Relaxed crystal structures

In2Te5 (Cc), relaxed in HSE06+D3:
{"group": "Cc", "cell": {"a": 4.288, "b": 16.097, "c": 13.272, "beta": 92.71}, "sites": [["In", "4a", 0, -0.0031, 0], ["In", "4a", 0.0253, 0.3793, 0.176], ["Te", "4a", 0.0275, 0.0122, 0.7164], ["Te", "4a", 0.029, 0.312, 0.5921], ["Te", "4a", 0.427, 0.3439, 0.4344], ["Te", "4a", 0.4746, 0.2786, 0.748], ["Te", "4a", 0.4905, 0.1108, 0.4596]]}

PbTe3 (P4/mmm), relaxed in HSE06+D3:
{"group": "P4/mmm", "cell": {"a": 4.446, "c": 6.346}, "sites": [["Pb", "1a", 0, 0, 0], ["Te", "1b", 0, 0, 0.5], ["Te", "1c", 0.5, 0.5, 0], ["Te", "1d", 0.5, 0.5, 0.5]]}

PbTe3 (P-421m), relaxed in HSE06+D3:
{"group": "P-42_1m", "cell": {"a": 7.615, "c": 4.079}, "sites": [["Pb", "2a", 0, 0, 0], ["Te", "2c", 0, 0.5, 0.1276], ["Te", "4e", 0.2112, 0.7112, 0.52]]}

SrYScTe4 (P2/m), relaxed in HSE06+D3:
{"group": "P2/m", "cell": {"a": 7.199, "b": 4.277, "c": 7.729, "beta": 108}, "sites": [["Sr", "1a", 0, 0, 0], ["Y", "1f", 0, 0.5, 0.5], ["Sc", "1g", 0.5, 0, 0.5], ["Te", "2m", 0.262, 0, 0.7348], ["Te", "2n", 0.2783, 0.5, 0.2699]]}

SrYScTe4 (Pnma), relaxed in HSE06+D3:
{"group": "Pnma", "cell": {"a": 13.108, "b": 4.247, "c": 15.454}, "sites": [["Sr", "4c", 0.762, 0.25, 0.6676], ["Sc", "4c", 0.4223, 0.25, 0.0933], ["Y", "4c", 0.4361, 0.25, 0.6121], ["Te", "4c", 0.2164, 0.25, 0.1674], ["Te", "4c", 0.1278, 0.25, 0.4719], ["Te", "4c", 0.5248, 0.25, 0.7908], ["Te", "4c", 0.4041, 0.25, 0.4198]]}

HgGeTe (P3m1), relaxed in HSE06+D3:
{"group": "P3m1", "cell": {"a": 4.113, "c": 5.297}, "sites": [["Hg", "1a", 0, 0, 0], ["Ge", "1b", "1/3", "2/3", 0.3179], ["Te", "1c", "2/3", "1/3", 0.5976]]}

CaTe (Fm-3m), relaxed in HSE06+D3:
{"group": "Fm-3m", "cell": {"a": 6.244}, "sites": [["Ca", "4a", 0, 0, 0], ["Te", "4b", 0.5, 0.5, 0.5]]}
